Relaxed structures from a DFT study of F at the Σ13 (31-40)[0001] symmetric tilt grain boundary in hcp Ru

They can include metastable forms and reference structures, such as a clean host or a free molecule. Learned potentials proposed many of the starting structures, and made any amorphous part.

A periodic cell (1 F and 143 Ru atoms), relaxed in r2SCAN with the first 24 atoms held:
144
Lattice="8.5247 0 0 4.2623 9.7498 0 0 0 23.9904" pbc="T T T"
Ru 3.197 2.252 0.565
Ru 7.459 2.252 0.565
Ru 5.328 8.077 0.669
Ru 9.591 8.077 0.669
Ru 7.459 9.561 0.87
Ru 11.722 9.561 0.87
Ru 5.328 5.434 0.982
Ru 9.591 5.434 0.982
Ru 3.197 6.902 1.822
Ru 7.459 6.902 1.822
Ru 5.328 2.799 1.96
Ru 9.591 2.799 1.96
Ru 5.328 7.674 22.031
Ru 9.591 7.674 22.031
Ru 3.197 2.027 22.169
Ru 7.459 2.027 22.169
Ru 1.066 0.559 23.008
Ru 5.328 0.559 23.008
Ru 3.197 4.686 23.12
Ru 7.459 4.686 23.12
Ru 5.328 3.202 23.321
Ru 9.591 3.202 23.321
Ru 3.197 7.127 23.426
Ru 7.459 7.127 23.426
Ru 3.197 4.311 2.225
Ru 7.459 4.311 2.225
Ru 1.066 0.187 2.491
Ru 5.329 0.188 2.488
Ru 3.197 1.634 3.044
Ru 7.461 1.634 3.044
Ru 5.329 7.279 3.241
Ru 9.591 7.278 3.243
Ru 7.462 8.786 3.584
Ru 11.721 8.786 3.584
Ru 5.329 4.676 3.754
Ru 9.591 4.678 3.752
Ru 3.196 6.143 4.329
Ru 7.462 6.142 4.329
Ru 1.066 2.038 4.54
Ru 5.329 2.041 4.536
Ru 3.191 3.545 4.879
Ru 7.466 3.545 4.877
Ru 5.329 9.178 5.083
Ru 9.592 9.177 5.086
Ru 3.197 0.91 5.63
Ru 7.46 0.91 5.63
Ru 5.329 6.543 5.831
Ru 9.591 6.534 5.831
Ru 7.458 8.05 6.191
Ru 11.725 8.05 6.191
Ru 5.33 3.934 6.382
Ru 9.592 3.916 6.437
Ru 3.203 5.409 6.932
Ru 7.454 5.409 6.932
Ru 5.33 1.3 7.144
Ru 1.067 1.309 7.16
Ru 3.206 2.797 7.474
Ru 7.453 2.798 7.474
Ru 9.592 8.445 7.686
Ru 5.329 8.473 7.703
Ru 3.201 0.173 8.258
Ru 7.457 0.173 8.258
Ru 5.329 5.798 8.428
Ru 9.592 5.795 8.432
Ru 3.195 7.303 8.766
Ru 7.464 7.303 8.766
Ru 5.329 3.22 8.965
Ru 9.591 3.18 8.983
Ru 3.183 4.655 9.555
Ru 7.476 4.656 9.555
Ru 1.068 0.509 9.804
Ru 5.329 0.565 9.782
Ru 3.208 2.039 10.077
Ru 7.452 2.039 10.076
Ru 5.33 7.687 10.177
Ru 9.592 7.681 10.17
Ru 7.471 9.185 11.012
Ru 11.714 9.185 11.012
Ru 5.33 5.093 11.189
Ru 9.591 5.114 11.26
Ru 3.2 6.55 11.337
Ru 7.457 6.551 11.337
Ru 5.331 2.626 11.415
F 9.589 3.039 11.457
Ru 3.241 1.668 12.623
Ru 7.419 1.669 12.624
Ru 5.328 7.503 12.561
Ru 9.592 7.531 12.564
Ru 1.067 0.181 12.833
Ru 5.33 0.235 12.848
Ru 3.237 4.38 13.012
Ru 7.421 4.381 13.012
Ru 9.593 2.845 13.638
Ru 5.329 2.865 13.808
Ru 3.198 6.969 13.961
Ru 7.46 6.969 13.961
Ru 5.329 5.458 14.228
Ru 9.591 5.453 14.193
Ru 7.46 9.565 14.48
Ru 11.724 9.565 14.48
Ru 5.33 8.13 15.035
Ru 9.591 8.114 15.044
Ru 3.193 2.467 15.186
Ru 7.465 2.467 15.187
Ru 1.067 0.98 15.512
Ru 5.329 0.973 15.562
Ru 3.198 5.07 15.726
Ru 7.459 5.07 15.727
Ru 9.592 3.582 16.218
Ru 5.329 3.593 16.3
Ru 7.462 7.708 16.521
Ru 11.721 7.707 16.521
Ru 5.329 6.199 16.857
Ru 9.59 6.192 16.854
Ru 3.189 0.573 17.054
Ru 7.467 0.573 17.055
Ru 5.328 8.835 17.606
Ru 9.591 8.835 17.61
Ru 3.188 3.202 17.785
Ru 7.47 3.202 17.785
Ru 1.066 1.696 18.15
Ru 5.329 1.695 18.159
Ru 3.197 5.807 18.366
Ru 7.461 5.807 18.366
Ru 5.329 4.322 18.903
Ru 9.592 4.324 18.898
Ru 7.46 8.439 19.124
Ru 11.722 8.438 19.124
Ru 5.329 6.938 19.456
Ru 9.591 6.934 19.452
Ru 3.196 1.288 19.657
Ru 7.461 1.288 19.657
Ru 5.329 9.565 20.239
Ru 9.591 9.565 20.244
Ru 3.198 3.921 20.401
Ru 7.46 3.921 20.402
Ru 1.066 2.418 20.743
Ru 5.328 2.418 20.748
Ru 3.197 6.517 20.944
Ru 7.46 6.518 20.944
Ru 5.328 5.067 21.501
Ru 9.591 5.065 21.498
Ru 7.459 9.191 21.77
Ru 11.723 9.191 21.77

A periodic cell (1 F and 143 Ru atoms), relaxed in r2SCAN with the first 24 atoms held:
144
Lattice="8.5247 0 0 4.2623 9.7498 0 0 0 23.9904" pbc="T T T"
Ru 3.197 2.252 0.565
Ru 7.459 2.252 0.565
Ru 5.328 8.077 0.669
Ru 9.591 8.077 0.669
Ru 7.459 9.561 0.87
Ru 11.722 9.561 0.87
Ru 5.328 5.434 0.982
Ru 9.591 5.434 0.982
Ru 3.197 6.902 1.822
Ru 7.459 6.902 1.822
Ru 5.328 2.799 1.96
Ru 9.591 2.799 1.96
Ru 5.328 7.674 22.031
Ru 9.591 7.674 22.031
Ru 3.197 2.027 22.169
Ru 7.459 2.027 22.169
Ru 1.066 0.559 23.008
Ru 5.328 0.559 23.008
Ru 3.197 4.686 23.12
Ru 7.459 4.686 23.12
Ru 5.328 3.202 23.321
Ru 9.591 3.202 23.321
Ru 3.197 7.127 23.426
Ru 7.459 7.127 23.426
Ru 3.199 4.312 2.213
Ru 7.46 4.312 2.212
Ru 1.067 0.188 2.48
Ru 5.33 0.187 2.482
Ru 3.2 1.631 3.036
Ru 7.461 1.631 3.037
Ru 5.329 7.278 3.234
Ru 9.593 7.28 3.235
Ru 7.462 8.788 3.575
Ru 11.723 8.787 3.577
Ru 5.332 4.678 3.742
Ru 9.592 4.679 3.734
Ru 3.2 6.144 4.325
Ru 7.463 6.146 4.319
Ru 1.068 2.041 4.526
Ru 5.332 2.043 4.528
Ru 3.2 3.546 4.853
Ru 7.463 3.547 4.856
Ru 5.333 9.181 5.071
Ru 9.595 9.178 5.076
Ru 3.203 0.911 5.617
Ru 7.461 0.91 5.617
Ru 5.331 6.547 5.823
Ru 9.594 6.543 5.83
Ru 7.458 8.05 6.174
Ru 11.731 8.052 6.18
Ru 5.33 3.935 6.367
Ru 9.597 3.94 6.364
Ru 3.206 5.411 6.917
Ru 7.457 5.417 6.915
Ru 1.071 1.303 7.119
Ru 5.336 1.3 7.132
Ru 3.21 2.803 7.448
Ru 7.463 2.808 7.454
Ru 5.332 8.453 7.677
Ru 9.597 8.454 7.669
Ru 3.207 0.167 8.24
Ru 7.47 0.165 8.246
Ru 5.328 5.797 8.425
Ru 9.599 5.806 8.39
Ru 3.198 7.31 8.767
Ru 7.466 7.317 8.758
Ru 9.599 3.192 8.9
Ru 5.331 3.217 8.951
Ru 7.459 4.683 9.505
Ru 3.184 4.654 9.595
Ru 5.342 0.525 9.778
Ru 1.075 0.559 9.788
Ru 3.232 2.044 10.006
Ru 7.474 2.049 10.021
Ru 5.325 7.704 10.167
Ru 9.599 7.688 10.177
Ru 7.473 9.201 10.993
Ru 11.743 9.2 11.02
Ru 5.341 5.075 11.192
Ru 3.197 6.526 11.341
Ru 7.394 6.601 11.335
Ru 5.349 2.625 11.421
Ru 1.178 2.686 11.375
F 8.688 4.566 11.396
Ru 9.578 7.52 12.534
Ru 7.472 1.727 12.647
Ru 5.3 7.536 12.568
Ru 3.219 1.702 12.66
Ru 1.077 0.283 12.791
Ru 5.344 0.21 12.857
Ru 3.214 4.328 12.964
Ru 7.37 4.365 13.12
Ru 5.316 2.861 13.823
Ru 9.591 2.88 13.802
Ru 3.18 6.966 13.951
Ru 7.46 6.978 13.963
Ru 5.32 5.47 14.247
Ru 9.589 5.469 14.292
Ru 7.454 9.582 14.462
Ru 11.729 9.581 14.457
Ru 5.323 8.131 15.04
Ru 9.591 8.138 15.041
Ru 3.193 2.474 15.236
Ru 7.461 2.48 15.227
Ru 1.06 0.978 15.57
Ru 5.328 0.976 15.572
Ru 3.197 5.081 15.759
Ru 7.449 5.09 15.764
Ru 5.321 3.607 16.322
Ru 9.588 3.612 16.317
Ru 7.452 7.718 16.529
Ru 11.721 7.718 16.526
Ru 5.322 6.219 16.866
Ru 9.584 6.214 16.858
Ru 3.193 0.573 17.069
Ru 7.457 0.572 17.071
Ru 5.326 8.842 17.622
Ru 9.588 8.837 17.618
Ru 3.195 3.203 17.818
Ru 7.456 3.204 17.816
Ru 1.063 1.696 18.17
Ru 5.327 1.696 18.172
Ru 3.195 5.814 18.371
Ru 7.457 5.818 18.38
Ru 5.327 4.328 18.919
Ru 9.589 4.327 18.918
Ru 7.459 8.441 19.134
Ru 11.719 8.441 19.131
Ru 5.325 6.941 19.465
Ru 9.59 6.94 19.464
Ru 3.195 1.289 19.667
Ru 7.459 1.289 19.667
Ru 9.59 9.567 20.249
Ru 5.327 9.568 20.25
Ru 3.196 3.926 20.417
Ru 7.459 3.926 20.417
Ru 1.065 2.421 20.756
Ru 5.327 2.42 20.755
Ru 3.195 6.52 20.951
Ru 7.458 6.52 20.952
Ru 5.327 5.072 21.512
Ru 9.589 5.072 21.511
Ru 7.459 9.191 21.779
Ru 11.721 9.191 21.777

A periodic cell (1 F and 144 Ru atoms), relaxed in r2SCAN with the first 24 atoms held:
145
Lattice="8.5247 0 0 4.2623 9.7498 0 0 0 23.9904" pbc="T T T"
Ru 3.197 2.252 0.565
Ru 7.459 2.252 0.565
Ru 5.328 8.077 0.669
Ru 9.591 8.077 0.669
Ru 7.459 9.561 0.87
Ru 11.722 9.561 0.87
Ru 5.328 5.434 0.982
Ru 9.591 5.434 0.982
Ru 3.197 6.902 1.822
Ru 7.459 6.902 1.822
Ru 5.328 2.799 1.96
Ru 9.591 2.799 1.96
Ru 5.328 7.674 22.031
Ru 9.591 7.674 22.031
Ru 3.197 2.027 22.169
Ru 7.459 2.027 22.169
Ru 1.066 0.559 23.008
Ru 5.328 0.559 23.008
Ru 3.197 4.686 23.12
Ru 7.459 4.686 23.12
Ru 5.328 3.202 23.321
Ru 9.591 3.202 23.321
Ru 3.197 7.127 23.426
Ru 7.459 7.127 23.426
Ru 3.195 4.315 2.21
Ru 7.457 4.315 2.21
Ru 1.062 0.195 2.471
Ru 5.324 0.194 2.472
Ru 3.195 1.64 3.023
Ru 7.457 1.637 3.029
Ru 5.325 7.291 3.228
Ru 9.586 7.29 3.229
Ru 7.455 8.8 3.566
Ru 11.717 8.797 3.568
Ru 5.324 4.689 3.732
Ru 9.587 4.689 3.733
Ru 3.192 6.157 4.308
Ru 7.454 6.152 4.306
Ru 1.059 2.055 4.512
Ru 5.322 2.055 4.512
Ru 3.191 3.561 4.843
Ru 7.454 3.559 4.844
Ru 5.318 9.195 5.068
Ru 9.588 9.193 5.069
Ru 3.19 0.933 5.607
Ru 7.45 0.929 5.596
Ru 5.316 6.561 5.8
Ru 9.584 6.562 5.802
Ru 7.45 8.065 6.159
Ru 11.712 8.065 6.167
Ru 5.323 3.959 6.352
Ru 9.581 3.959 6.353
Ru 3.186 5.444 6.896
Ru 7.45 5.444 6.903
Ru 1.044 1.325 7.093
Ru 5.332 1.324 7.097
Ru 3.191 2.835 7.432
Ru 7.45 2.828 7.437
Ru 5.318 8.467 7.666
Ru 9.572 8.463 7.669
Ru 3.2 0.233 8.087
Ru 7.435 0.188 8.201
Ru 5.313 5.829 8.396
Ru 9.589 5.829 8.408
Ru 7.446 7.303 8.724
Ru 11.702 7.346 8.764
Ru 5.328 3.244 8.934
Ru 9.578 3.238 8.934
Ru 3.191 4.67 9.462
Ru 7.452 4.663 9.451
Ru 5.381 0.546 9.724
Ru 0.94 0.562 9.691
Ru 7.446 2.08 10.015
Ru 3.21 2.157 10.008
Ru 5.264 7.694 10.189
Ru 9.57 7.721 10.209
F 7.153 9.68 10.299
Ru 11.69 9.171 11.018
Ru 5.309 4.998 11.091
Ru 9.619 4.987 11.082
Ru 7.469 6.404 11.311
Ru 3.201 6.507 11.329
Ru 5.332 2.581 11.425
Ru 9.585 2.571 11.42
Ru 7.549 8.772 12.077
Ru 9.612 7.332 12.597
Ru 5.348 7.36 12.582
Ru 3.206 1.67 12.705
Ru 7.474 1.657 12.677
Ru 1.046 0.156 12.969
Ru 5.396 0.179 12.972
Ru 3.217 4.324 13.032
Ru 7.474 4.273 13.037
Ru 5.353 2.824 13.83
Ru 9.6 2.825 13.826
Ru 3.213 6.916 13.99
Ru 7.471 6.912 13.957
Ru 5.35 5.402 14.275
Ru 9.596 5.393 14.282
Ru 11.738 9.537 14.531
Ru 7.478 9.568 14.525
Ru 5.348 8.089 15.035
Ru 9.605 8.09 15.038
Ru 3.211 2.432 15.249
Ru 7.474 2.434 15.252
Ru 1.08 0.931 15.601
Ru 5.344 0.933 15.607
Ru 3.211 5.04 15.777
Ru 7.47 5.022 15.809
Ru 5.334 3.563 16.338
Ru 9.606 3.562 16.34
Ru 7.472 7.678 16.536
Ru 11.735 7.678 16.54
Ru 5.342 6.168 16.882
Ru 9.598 6.169 16.88
Ru 3.207 0.547 17.133
Ru 7.471 0.535 17.102
Ru 5.343 8.806 17.632
Ru 9.596 8.807 17.633
Ru 3.207 3.174 17.832
Ru 7.469 3.175 17.831
Ru 1.072 1.669 18.199
Ru 5.34 1.669 18.2
Ru 3.205 5.79 18.389
Ru 7.469 5.793 18.391
Ru 5.335 4.309 18.925
Ru 9.6 4.309 18.925
Ru 7.467 8.419 19.142
Ru 11.729 8.422 19.142
Ru 5.334 6.918 19.474
Ru 9.598 6.918 19.475
Ru 3.204 1.27 19.69
Ru 7.466 1.267 19.687
Ru 5.335 9.554 20.256
Ru 9.595 9.555 20.256
Ru 3.203 3.918 20.427
Ru 7.465 3.917 20.425
Ru 1.069 2.408 20.766
Ru 5.332 2.408 20.766
Ru 3.201 6.506 20.961
Ru 7.463 6.503 20.963
Ru 5.331 5.066 21.518
Ru 9.594 5.066 21.518
Ru 7.462 9.187 21.785
Ru 11.724 9.188 21.781

A periodic cell (1 F and 144 Ru atoms), relaxed in r2SCAN with the first 24 atoms held:
145
Lattice="8.5247 0 0 4.2623 9.7498 0 0 0 23.9904" pbc="T T T"
Ru 3.197 2.252 0.565
Ru 7.459 2.252 0.565
Ru 5.328 8.077 0.669
Ru 9.591 8.077 0.669
Ru 7.459 9.561 0.87
Ru 11.722 9.561 0.87
Ru 5.328 5.434 0.982
Ru 9.591 5.434 0.982
Ru 3.197 6.902 1.822
Ru 7.459 6.902 1.822
Ru 5.328 2.799 1.96
Ru 9.591 2.799 1.96
Ru 5.328 7.674 22.031
Ru 9.591 7.674 22.031
Ru 3.197 2.027 22.169
Ru 7.459 2.027 22.169
Ru 1.066 0.559 23.008
Ru 5.328 0.559 23.008
Ru 3.197 4.686 23.12
Ru 7.459 4.686 23.12
Ru 5.328 3.202 23.321
Ru 9.591 3.202 23.321
Ru 3.197 7.127 23.426
Ru 7.459 7.127 23.426
Ru 3.202 4.313 2.21
Ru 7.464 4.314 2.208
Ru 1.073 0.192 2.473
Ru 5.335 0.191 2.475
Ru 3.206 1.633 3.031
Ru 7.468 1.634 3.03
Ru 5.335 7.284 3.228
Ru 9.598 7.285 3.228
Ru 7.47 8.792 3.569
Ru 11.733 8.792 3.568
Ru 5.339 4.682 3.737
Ru 9.601 4.683 3.736
Ru 3.209 6.149 4.309
Ru 7.472 6.15 4.311
Ru 1.081 2.049 4.513
Ru 5.339 2.048 4.517
Ru 7.473 3.551 4.847
Ru 3.211 3.551 4.852
Ru 5.344 9.186 5.065
Ru 9.608 9.185 5.066
Ru 3.215 0.917 5.603
Ru 7.476 0.923 5.585
Ru 5.345 6.549 5.805
Ru 9.61 6.55 5.805
Ru 7.482 8.056 6.164
Ru 11.745 8.056 6.163
Ru 5.348 3.937 6.361
Ru 9.606 3.94 6.361
Ru 3.217 5.416 6.894
Ru 7.483 5.421 6.898
Ru 1.091 1.312 7.103
Ru 5.351 1.306 7.113
Ru 7.479 2.809 7.446
Ru 3.219 2.81 7.451
Ru 5.365 8.455 7.66
Ru 9.621 8.455 7.661
Ru 3.228 0.18 8.22
Ru 7.486 0.19 8.197
Ru 5.353 5.81 8.39
Ru 9.617 5.817 8.398
Ru 3.228 7.322 8.744
Ru 7.492 7.316 8.742
Ru 5.347 3.22 8.94
Ru 9.614 3.218 8.932
Ru 3.217 4.661 9.482
Ru 7.483 4.665 9.486
Ru 5.346 0.537 9.738
Ru 1.126 0.568 9.705
Ru 3.221 2.072 10.032
Ru 7.466 2.055 10.008
Ru 5.397 7.676 10.15
Ru 9.613 7.694 10.174
Ru 11.912 9.194 10.728
Ru 7.497 9.181 10.99
Ru 5.351 5.032 11.11
Ru 9.604 5.053 11.111
Ru 3.232 6.494 11.289
Ru 7.457 6.511 11.32
Ru 5.332 2.601 11.426
Ru 9.553 2.626 11.415
F 11.057 8.812 12.536
Ru 9.508 7.374 12.585
Ru 5.333 7.467 12.559
Ru 3.132 1.702 12.668
Ru 7.451 1.734 12.671
Ru 1.037 0.182 12.85
Ru 5.13 0.273 12.974
Ru 3.169 4.325 13.017
Ru 7.432 4.329 13.031
Ru 5.294 2.849 13.828
Ru 9.564 2.849 13.826
Ru 3.187 6.886 13.991
Ru 7.423 6.936 13.986
Ru 5.309 5.431 14.249
Ru 9.562 5.415 14.265
Ru 7.406 9.566 14.523
Ru 11.714 9.624 14.565
Ru 5.292 8.11 15.039
Ru 9.564 8.115 15.044
Ru 3.165 2.462 15.249
Ru 7.431 2.459 15.259
Ru 1.047 0.962 15.603
Ru 5.29 0.962 15.611
Ru 3.176 5.056 15.77
Ru 7.432 5.062 15.774
Ru 5.306 3.593 16.337
Ru 9.567 3.591 16.339
Ru 7.434 7.699 16.536
Ru 11.698 7.696 16.538
Ru 5.308 6.197 16.875
Ru 9.568 6.192 16.874
Ru 3.172 0.557 17.101
Ru 7.438 0.56 17.096
Ru 5.309 8.822 17.628
Ru 9.571 8.825 17.631
Ru 3.18 3.189 17.831
Ru 7.441 3.192 17.831
Ru 1.047 1.684 18.193
Ru 5.309 1.685 18.195
Ru 3.181 5.801 18.384
Ru 7.444 5.802 18.387
Ru 5.314 4.319 18.926
Ru 9.576 4.319 18.926
Ru 7.445 8.432 19.142
Ru 11.708 8.433 19.14
Ru 5.314 6.929 19.47
Ru 9.577 6.929 19.47
Ru 3.184 1.279 19.684
Ru 7.447 1.282 19.688
Ru 5.317 9.562 20.255
Ru 9.581 9.562 20.257
Ru 3.187 3.923 20.424
Ru 7.45 3.923 20.425
Ru 1.06 2.416 20.764
Ru 5.321 2.417 20.765
Ru 3.188 6.513 20.957
Ru 7.451 6.513 20.957
Ru 5.321 5.071 21.517
Ru 9.583 5.07 21.518
Ru 7.455 9.189 21.781
Ru 11.717 9.189 21.784

A periodic cell (1 F and 144 Ru atoms), relaxed in r2SCAN with the first 24 atoms held:
145
Lattice="8.5247 0 0 4.2623 9.7498 0 0 0 23.9904" pbc="T T T"
Ru 3.197 2.252 0.565
Ru 7.459 2.252 0.565
Ru 5.328 8.077 0.669
Ru 9.591 8.077 0.669
Ru 7.459 9.561 0.87
Ru 11.722 9.561 0.87
Ru 5.328 5.434 0.982
Ru 9.591 5.434 0.982
Ru 3.197 6.902 1.822
Ru 7.459 6.902 1.822
Ru 5.328 2.799 1.96
Ru 9.591 2.799 1.96
Ru 5.328 7.674 22.031
Ru 9.591 7.674 22.031
Ru 3.197 2.027 22.169
Ru 7.459 2.027 22.169
Ru 1.066 0.559 23.008
Ru 5.328 0.559 23.008
Ru 3.197 4.686 23.12
Ru 7.459 4.686 23.12
Ru 5.328 3.202 23.321
Ru 9.591 3.202 23.321
Ru 3.197 7.127 23.426
Ru 7.459 7.127 23.426
Ru 3.192 4.313 2.21
Ru 7.453 4.313 2.211
Ru 1.057 0.191 2.474
Ru 5.319 0.192 2.471
Ru 3.187 1.633 3.028
Ru 7.452 1.635 3.026
Ru 5.319 7.284 3.228
Ru 9.583 7.284 3.227
Ru 7.448 8.791 3.567
Ru 11.71 8.795 3.565
Ru 5.317 4.682 3.734
Ru 9.58 4.683 3.734
Ru 3.184 6.144 4.305
Ru 7.445 6.149 4.307
Ru 1.05 2.042 4.514
Ru 5.312 2.046 4.51
Ru 3.183 3.549 4.843
Ru 7.445 3.551 4.844
Ru 5.314 9.182 5.068
Ru 9.57 9.187 5.063
Ru 3.172 0.917 5.596
Ru 7.44 0.918 5.611
Ru 9.568 6.548 5.798
Ru 5.311 6.553 5.802
Ru 7.435 8.056 6.165
Ru 11.7 8.055 6.157
Ru 5.308 3.946 6.354
Ru 9.573 3.944 6.351
Ru 3.178 5.425 6.902
Ru 7.433 5.425 6.889
Ru 1.049 1.311 7.106
Ru 5.29 1.315 7.087
Ru 3.169 2.812 7.439
Ru 7.441 2.816 7.436
Ru 5.294 8.452 7.67
Ru 9.563 8.462 7.658
Ru 7.442 0.226 8.123
Ru 3.136 0.183 8.214
Ru 5.316 5.809 8.4
Ru 9.562 5.8 8.379
Ru 11.697 7.265 8.701
Ru 7.424 7.312 8.751
Ru 5.303 3.208 8.938
Ru 9.576 3.222 8.936
Ru 3.178 4.653 9.457
Ru 7.438 4.654 9.463
Ru 5.188 0.624 9.645
Ru 1.05 0.517 9.773
Ru 3.148 2.071 10.027
Ru 7.46 2.1 10.025
Ru 9.495 7.644 10.151
Ru 5.298 7.7 10.198
F 11.034 9.2 10.307
Ru 7.418 9.171 11.019
Ru 5.373 4.996 11.097
Ru 9.589 5.019 11.102
Ru 3.235 6.409 11.326
Ru 7.479 6.505 11.33
Ru 5.334 2.575 11.416
Ru 9.57 2.599 11.43
Ru 11.938 8.846 12.056
Ru 5.39 7.352 12.597
Ru 9.639 7.408 12.566
Ru 3.235 1.676 12.676
Ru 7.474 1.683 12.684
Ru 1.164 0.213 13.013
Ru 5.336 0.17 12.991
Ru 3.231 4.298 13.04
Ru 7.508 4.346 13.035
Ru 5.362 2.845 13.826
Ru 9.635 2.843 13.834
Ru 3.233 6.947 13.949
Ru 7.504 6.937 13.986
Ru 5.356 5.415 14.278
Ru 9.635 5.433 14.266
Ru 7.501 9.557 14.542
Ru 11.76 9.598 14.531
Ru 5.368 8.108 15.043
Ru 9.633 8.106 15.041
Ru 3.231 2.453 15.251
Ru 7.492 2.453 15.256
Ru 1.101 0.955 15.616
Ru 5.363 0.952 15.606
Ru 3.225 5.048 15.797
Ru 7.494 5.059 15.773
Ru 5.358 3.581 16.34
Ru 9.614 3.583 16.337
Ru 7.49 7.692 16.542
Ru 11.753 7.693 16.537
Ru 5.352 6.184 16.878
Ru 9.621 6.185 16.881
Ru 3.225 0.552 17.105
Ru 7.484 0.561 17.134
Ru 5.35 8.82 17.634
Ru 9.619 8.819 17.632
Ru 3.22 3.188 17.832
Ru 7.483 3.187 17.833
Ru 1.09 1.684 18.203
Ru 5.348 1.683 18.2
Ru 3.219 5.804 18.389
Ru 7.48 5.801 18.389
Ru 5.348 4.318 18.926
Ru 9.609 4.319 18.926
Ru 7.478 8.431 19.143
Ru 11.74 8.429 19.143
Ru 5.346 6.927 19.475
Ru 9.606 6.928 19.474
Ru 3.213 1.277 19.688
Ru 7.475 1.279 19.689
Ru 5.34 9.562 20.259
Ru 9.604 9.561 20.257
Ru 3.21 3.922 20.426
Ru 7.472 3.924 20.428
Ru 1.074 2.415 20.767
Ru 5.336 2.415 20.766
Ru 3.207 6.509 20.961
Ru 7.469 6.512 20.959
Ru 5.337 5.07 21.519
Ru 9.599 5.07 21.519
Ru 7.466 9.189 21.782
Ru 11.728 9.188 21.785

A periodic cell (1 F and 143 Ru atoms), relaxed in r2SCAN with the first 24 atoms held:
144
Lattice="8.5247 0 0 4.2623 9.7498 0 0 0 23.9904" pbc="T T T"
Ru 3.197 2.252 0.565
Ru 7.459 2.252 0.565
Ru 5.328 8.077 0.669
Ru 9.591 8.077 0.669
Ru 7.459 9.561 0.87
Ru 11.722 9.561 0.87
Ru 5.328 5.434 0.982
Ru 9.591 5.434 0.982
Ru 3.197 6.902 1.822
Ru 7.459 6.902 1.822
Ru 5.328 2.799 1.96
Ru 9.591 2.799 1.96
Ru 5.328 7.674 22.031
Ru 9.591 7.674 22.031
Ru 3.197 2.027 22.169
Ru 7.459 2.027 22.169
Ru 1.066 0.559 23.008
Ru 5.328 0.559 23.008
Ru 3.197 4.686 23.12
Ru 7.459 4.686 23.12
Ru 5.328 3.202 23.321
Ru 9.591 3.202 23.321
Ru 3.197 7.127 23.426
Ru 7.459 7.127 23.426
Ru 3.201 4.308 2.223
Ru 7.462 4.309 2.222
Ru 1.071 0.183 2.49
Ru 5.332 0.186 2.487
Ru 3.205 1.63 3.044
Ru 7.463 1.628 3.044
Ru 5.333 7.272 3.238
Ru 9.595 7.271 3.237
Ru 7.47 8.781 3.588
Ru 11.725 8.782 3.587
Ru 9.597 4.669 3.747
Ru 5.335 4.665 3.751
Ru 3.207 6.13 4.322
Ru 7.465 6.128 4.32
Ru 1.074 2.031 4.541
Ru 5.338 2.026 4.538
Ru 3.203 3.537 4.872
Ru 7.47 3.536 4.872
Ru 5.338 9.173 5.083
Ru 9.602 9.155 5.111
Ru 3.205 0.894 5.637
Ru 7.475 0.893 5.635
Ru 5.34 6.534 5.826
Ru 9.602 6.539 5.827
Ru 7.467 8.031 6.174
Ru 11.743 8.029 6.174
Ru 5.341 3.928 6.387
Ru 9.601 3.951 6.399
Ru 3.213 5.417 6.922
Ru 7.468 5.419 6.932
Ru 1.077 1.275 7.137
Ru 5.351 1.283 7.132
Ru 3.216 2.783 7.466
Ru 7.474 2.784 7.466
Ru 5.341 8.427 7.694
Ru 9.616 8.426 7.664
Ru 3.223 0.154 8.212
Ru 7.474 0.126 8.267
Ru 5.347 5.803 8.423
Ru 9.607 5.75 8.414
Ru 3.2 7.291 8.819
Ru 7.512 7.286 8.801
Ru 5.339 3.145 8.955
Ru 9.602 3.168 8.951
Ru 3.211 4.622 9.49
Ru 7.463 4.618 9.497
Ru 1.102 0.51 9.839
Ru 5.381 0.515 9.842
Ru 7.492 1.999 10.041
Ru 3.205 2.002 10.052
Ru 5.365 7.705 10.183
F 9.1 8.24 10.271
Ru 5.266 5.031 11.14
Ru 9.58 5.086 11.055
Ru 7.347 6.426 11.333
Ru 3.203 6.524 11.265
Ru 11.853 9.173 11.305
Ru 5.335 2.61 11.421
Ru 9.611 2.669 11.43
Ru 7.255 9.054 11.666
Ru 9.572 7.485 12.36
Ru 5.288 7.472 12.555
Ru 3.193 1.768 12.684
Ru 7.453 1.76 12.678
Ru 1.036 0.316 12.931
Ru 5.324 0.254 12.858
Ru 3.173 4.382 13.009
Ru 7.438 4.358 13.013
Ru 5.312 2.897 13.821
Ru 9.566 2.901 13.835
Ru 3.166 6.991 13.908
Ru 7.439 7 13.898
Ru 5.307 5.494 14.223
Ru 9.568 5.515 14.166
Ru 7.441 9.616 14.424
Ru 11.701 9.599 14.438
Ru 9.57 8.126 14.923
Ru 5.315 8.143 15.01
Ru 3.184 2.489 15.244
Ru 7.439 2.486 15.245
Ru 1.051 0.984 15.575
Ru 5.312 0.973 15.563
Ru 3.17 5.105 15.723
Ru 7.451 5.102 15.727
Ru 5.314 3.628 16.317
Ru 9.579 3.626 16.317
Ru 7.455 7.734 16.489
Ru 11.699 7.73 16.489
Ru 5.316 6.228 16.84
Ru 9.574 6.232 16.831
Ru 3.187 0.585 17.08
Ru 7.443 0.579 17.068
Ru 5.318 8.849 17.605
Ru 9.577 8.847 17.593
Ru 3.186 3.215 17.814
Ru 7.448 3.216 17.812
Ru 1.055 1.711 18.174
Ru 5.32 1.706 18.166
Ru 3.185 5.83 18.354
Ru 7.45 5.831 18.354
Ru 5.32 4.34 18.913
Ru 9.582 4.34 18.91
Ru 7.452 8.446 19.115
Ru 11.713 8.446 19.115
Ru 9.583 6.949 19.446
Ru 5.32 6.949 19.451
Ru 3.191 1.296 19.663
Ru 7.451 1.294 19.662
Ru 5.323 9.57 20.243
Ru 9.585 9.569 20.239
Ru 3.192 3.934 20.414
Ru 7.455 3.933 20.414
Ru 1.062 2.427 20.752
Ru 5.324 2.427 20.752
Ru 3.192 6.527 20.941
Ru 7.455 6.526 20.941
Ru 5.324 5.076 21.508
Ru 9.586 5.077 21.508
Ru 7.457 9.19 21.773
Ru 11.719 9.191 21.772
